Relaxed structures from a DFT study of CO adsorbed on bare Rh(111)

They can include metastable forms and reference structures, such as a clean host or a free molecule. Learned potentials proposed many of the starting structures, and made any amorphous part.

A slab (CORh64), relaxed in r2SCAN+rVV10 with the first 32 atoms held:
66
Lattice="10.7142 0 0 -5.3571 9.2788 0 0 0 23" pbc="T T F"
Rh 0 1.546 5
Rh 2.679 1.546 5
Rh 5.357 1.546 5
Rh 8.036 1.546 5
Rh -1.339 3.866 5
Rh 1.339 3.866 5
Rh 4.018 3.866 5
Rh 6.696 3.866 5
Rh -2.679 6.186 5
Rh 0 6.186 5
Rh 2.679 6.186 5
Rh 5.357 6.186 5
Rh -4.018 8.506 5
Rh -1.339 8.506 5
Rh 1.339 8.506 5
Rh 4.018 8.506 5
Rh 1.339 0.773 7.187
Rh 4.018 0.773 7.187
Rh 6.696 0.773 7.187
Rh 9.375 0.773 7.187
Rh 0 3.093 7.187
Rh 2.679 3.093 7.187
Rh 5.357 3.093 7.187
Rh 8.036 3.093 7.187
Rh -1.339 5.413 7.187
Rh 1.339 5.413 7.187
Rh 4.018 5.413 7.187
Rh 6.696 5.413 7.187
Rh -2.679 7.732 7.187
Rh 0 7.732 7.187
Rh 2.679 7.732 7.187
Rh 5.357 7.732 7.187
Rh 2.67 0.004 9.322
Rh 8.035 0.004 9.325
Rh 10.71 0.004 9.337
Rh 1.334 2.321 9.337
Rh 4.015 2.317 9.335
Rh 6.692 2.317 9.337
Rh 9.373 2.32 9.338
Rh -2.678 4.644 9.337
Rh -0.004 4.637 9.324
Rh 2.67 4.644 9.336
Rh 5.352 4.642 9.329
Rh -4.017 6.962 9.336
Rh -1.338 6.965 9.348
Rh 1.33 6.964 9.344
Rh 4.009 6.964 9.336
Rh -0.005 9.274 9.348
Rh -0.006 1.549 11.492
Rh 2.675 1.549 11.486
Rh 8.027 1.548 11.486
Rh 5.347 1.585 11.493
Rh -1.346 3.872 11.486
Rh 1.33 3.875 11.486
Rh 4.01 3.87 11.485
Rh 6.691 3.869 11.486
Rh -2.717 6.175 11.494
Rh 2.699 6.173 11.495
Rh 5.35 6.19 11.485
Rh -4.022 8.507 11.485
Rh 4.005 8.508 11.486
Rh -0.005 6.167 11.564
Rh -1.373 8.524 11.578
Rh 1.352 8.517 11.567
C -0.011 7.736 12.928
O -0.008 7.732 14.107

A slab (CORh64), relaxed in rev-vdW-DF2 with the first 32 atoms held:
66
Lattice="10.7806 0 0 -5.3903 9.3363 0 0 0 23.1426" pbc="T T F"
Rh 0 1.556 5.031
Rh 2.696 1.556 5.031
Rh 5.39 1.556 5.031
Rh 8.086 1.556 5.031
Rh -1.347 3.89 5.031
Rh 1.347 3.89 5.031
Rh 4.043 3.89 5.031
Rh 6.737 3.89 5.031
Rh -2.696 6.224 5.031
Rh 0 6.224 5.031
Rh 2.696 6.224 5.031
Rh 5.39 6.224 5.031
Rh -4.043 8.559 5.031
Rh -1.347 8.559 5.031
Rh 1.347 8.559 5.031
Rh 4.043 8.559 5.031
Rh 1.347 0.778 7.232
Rh 4.043 0.778 7.232
Rh 6.737 0.778 7.232
Rh 9.433 0.778 7.232
Rh 0 3.112 7.232
Rh 2.696 3.112 7.232
Rh 5.39 3.112 7.232
Rh 8.086 3.112 7.232
Rh -1.347 5.447 7.232
Rh 1.347 5.447 7.232
Rh 4.043 5.447 7.232
Rh 6.738 5.447 7.232
Rh -2.696 7.78 7.232
Rh 0 7.78 7.232
Rh 2.696 7.78 7.232
Rh 5.39 7.78 7.232
Rh 2.689 0.003 9.398
Rh 5.386 0.001 9.395
Rh 8.079 0.004 9.396
Rh 10.776 0.005 9.395
Rh -1.346 2.34 9.398
Rh 1.338 2.34 9.394
Rh 4.036 2.338 9.394
Rh 6.734 2.337 9.395
Rh -2.695 4.673 9.394
Rh -0.006 4.672 9.405
Rh 2.685 4.673 9.394
Rh 5.385 4.672 9.398
Rh -1.352 6.999 9.394
Rh 1.343 6.998 9.399
Rh 4.036 7.003 9.395
Rh 6.735 7.004 9.395
Rh -0.007 1.528 11.557
Rh 2.689 1.56 11.563
Rh 5.381 1.561 11.559
Rh 8.074 1.561 11.563
Rh -1.384 3.883 11.633
Rh 1.373 3.876 11.635
Rh 4.036 3.894 11.563
Rh 6.732 3.89 11.561
Rh -2.735 6.247 11.557
Rh 2.716 6.244 11.557
Rh 5.381 6.228 11.56
Rh -0.012 6.26 11.633
Rh -4.051 8.565 11.56
Rh -1.351 8.563 11.561
Rh 1.338 8.566 11.563
Rh 4.035 8.563 11.559
C 0 4.669 12.976
O -0.008 4.675 14.166

A slab (CORh64), relaxed in vdW-DF2 with the first 32 atoms held:
66
Lattice="11.1738 0 0 -5.5869 9.6768 0 0 0 23.9867" pbc="T T F"
Rh 0 1.612 5.214
Rh 2.794 1.612 5.214
Rh 5.587 1.612 5.214
Rh 8.381 1.612 5.214
Rh -1.396 4.032 5.214
Rh 1.396 4.032 5.214
Rh 4.19 4.032 5.214
Rh 6.983 4.032 5.214
Rh -2.794 6.451 5.214
Rh 0 6.451 5.214
Rh 2.794 6.451 5.214
Rh 5.587 6.451 5.214
Rh -4.19 8.871 5.214
Rh -1.396 8.871 5.214
Rh 1.396 8.871 5.214
Rh 4.19 8.871 5.214
Rh 1.396 0.806 7.495
Rh 4.19 0.806 7.495
Rh 6.983 0.806 7.495
Rh 9.777 0.806 7.495
Rh 0 3.226 7.495
Rh 2.794 3.226 7.495
Rh 5.587 3.226 7.495
Rh 8.381 3.226 7.495
Rh -1.396 5.645 7.495
Rh 1.396 5.645 7.495
Rh 4.19 5.645 7.495
Rh 6.983 5.645 7.495
Rh -2.794 8.064 7.495
Rh 0 8.064 7.495
Rh 2.794 8.064 7.495
Rh 5.587 8.064 7.495
Rh 2.788 0.003 9.737
Rh 5.582 0 9.734
Rh 8.373 0.004 9.735
Rh 11.169 0.005 9.732
Rh -1.395 2.426 9.738
Rh 1.386 2.426 9.733
Rh 4.182 2.424 9.733
Rh 6.981 2.423 9.733
Rh -2.792 4.844 9.732
Rh -0.007 4.842 9.747
Rh 2.782 4.844 9.733
Rh 5.581 4.841 9.737
Rh -1.401 7.253 9.733
Rh 1.391 7.252 9.738
Rh 4.183 7.258 9.732
Rh 6.981 7.259 9.732
Rh -0.007 1.576 11.974
Rh 2.786 1.617 11.983
Rh 5.576 1.618 11.978
Rh 8.368 1.618 11.983
Rh 4.182 4.035 11.983
Rh 6.979 4.031 11.982
Rh -2.84 6.477 11.975
Rh 2.821 6.475 11.975
Rh 5.576 6.454 11.979
Rh -4.199 8.877 11.979
Rh -1.398 8.873 11.982
Rh 1.385 8.877 11.983
Rh 4.182 8.875 11.978
Rh -1.442 4.021 12.064
Rh 1.427 4.013 12.072
Rh -0.015 6.492 12.067
C 0.003 4.832 13.429
O -0.013 4.834 14.618

A slab (CORh64), relaxed in RPBE with the first 32 atoms held:
66
Lattice="10.8985 0 0 -5.4492 9.4384 0 0 0 23.3956" pbc="T T F"
Rh 0 1.573 5.086
Rh 2.725 1.573 5.086
Rh 5.449 1.573 5.086
Rh 8.174 1.573 5.086
Rh -1.362 3.933 5.086
Rh 1.362 3.933 5.086
Rh 4.087 3.933 5.086
Rh 6.811 3.933 5.086
Rh -2.725 6.292 5.086
Rh 0 6.292 5.086
Rh 2.725 6.292 5.086
Rh 5.449 6.292 5.086
Rh -4.087 8.652 5.086
Rh -1.362 8.652 5.086
Rh 1.362 8.652 5.086
Rh 4.087 8.652 5.086
Rh 1.362 0.786 7.311
Rh 4.087 0.786 7.311
Rh 6.811 0.786 7.311
Rh 9.536 0.786 7.311
Rh 0 3.146 7.311
Rh 2.725 3.146 7.311
Rh 5.449 3.146 7.311
Rh 8.174 3.146 7.311
Rh -1.362 5.506 7.311
Rh 1.362 5.506 7.311
Rh 4.087 5.506 7.311
Rh 6.811 5.506 7.311
Rh -2.725 7.865 7.311
Rh 0 7.865 7.311
Rh 2.725 7.865 7.311
Rh 5.449 7.865 7.311
Rh 2.718 0.004 9.498
Rh 5.444 0.001 9.495
Rh 8.167 0.004 9.495
Rh 10.893 0.006 9.494
Rh -1.361 2.366 9.498
Rh 1.352 2.366 9.493
Rh 4.079 2.364 9.494
Rh 6.808 2.364 9.495
Rh -2.724 4.725 9.494
Rh -0.007 4.723 9.505
Rh 2.714 4.725 9.493
Rh 5.443 4.723 9.498
Rh -1.367 7.076 9.494
Rh 1.357 7.075 9.498
Rh 4.079 7.08 9.494
Rh 6.809 7.08 9.494
Rh -0.007 1.541 11.678
Rh 2.717 1.579 11.685
Rh 5.439 1.579 11.681
Rh 8.161 1.579 11.684
Rh 4.078 3.936 11.685
Rh 6.807 3.933 11.684
Rh -2.768 6.317 11.678
Rh 2.748 6.314 11.678
Rh 5.439 6.296 11.681
Rh -4.096 8.659 11.681
Rh -1.365 8.656 11.684
Rh 1.351 8.66 11.684
Rh 4.078 8.657 11.68
Rh -1.395 3.929 11.765
Rh 1.381 3.922 11.768
Rh -0.013 6.323 11.764
C 0.003 4.718 13.113
O -0.005 4.724 14.309
